Relaxed crystal structures

HgZn3S4 (Pmn21), relaxed in HSE06:
{"group": "Pmn2_1", "cell": {"a": 7.83, "b": 6.777, "c": 6.422}, "sites": [["Hg", "2a", 0, 0.1645, 0], ["Zn", "2a", 0, 0.8266, 0.4964], ["Zn", "4b", 0.2493, 0.3355, 0.4949], ["S", "2a", 0, 0.1612, 0.3964], ["S", "2a", 0, 0.811, 0.8628], ["S", "4b", 0.2366, 0.658, 0.3614]]}

CdZn3S4 (Pmn21), relaxed in HSE06:
{"group": "Pmn2_1", "cell": {"a": 7.829, "b": 6.775, "c": 6.403}, "sites": [["Cd", "2a", 0, 0.1645, 0], ["Zn", "2a", 0, 0.8265, 0.4995], ["Zn", "4b", 0.249, 0.3355, 0.4981], ["S", "2a", 0, 0.1612, 0.3971], ["S", "2a", 0, 0.8123, 0.8671], ["S", "4b", 0.2376, 0.6586, 0.3657]]}

HgCd3S4 (Pmn21), relaxed in HSE06:
{"group": "Pmn2_1", "cell": {"a": 8.348, "b": 7.23, "c": 6.792}, "sites": [["Hg", "2a", 0, 0.1666, 0], ["Cd", "2a", 0, 0.8339, 0.4999], ["Cd", "4b", 0.25, 0.3331, 0.5], ["S", "2a", 0, 0.1667, 0.3785], ["S", "2a", 0, 0.8318, 0.8759], ["S", "4b", 0.2488, 0.6658, 0.376]]}

CdS (P63mc), relaxed in HSE06:
{"group": "P6_3mc", "cell": {"a": 4.171, "c": 6.771}, "sites": [["Cd", "2b", "1/3", "2/3", 0], ["S", "2b", "1/3", "2/3", 0.3771]]}

CdZn3Se4 (Pmn21), relaxed in HSE06:
{"group": "Pmn2_1", "cell": {"a": 8.21, "b": 7.105, "c": 6.727}, "sites": [["Cd", "2a", 0, 0.1646, 0], ["Zn", "2a", 0, 0.8272, 0.4992], ["Zn", "4b", 0.2491, 0.3353, 0.4979], ["Se", "2a", 0, 0.1616, 0.3945], ["Se", "2a", 0, 0.8139, 0.8669], ["Se", "4b", 0.2386, 0.6593, 0.3658]]}

HgCdS2 (Pna21), relaxed in HSE06:
{"group": "Pna2_1", "cell": {"a": 7.241, "b": 8.352, "c": 6.808}, "sites": [["Hg", "4a", 0.0835, 0.1247, 0], ["Cd", "4a", 0.0838, 0.6249, 0], ["S", "4a", 0.084, 0.1262, 0.3775], ["S", "4a", 0.0824, 0.624, 0.3752]]}
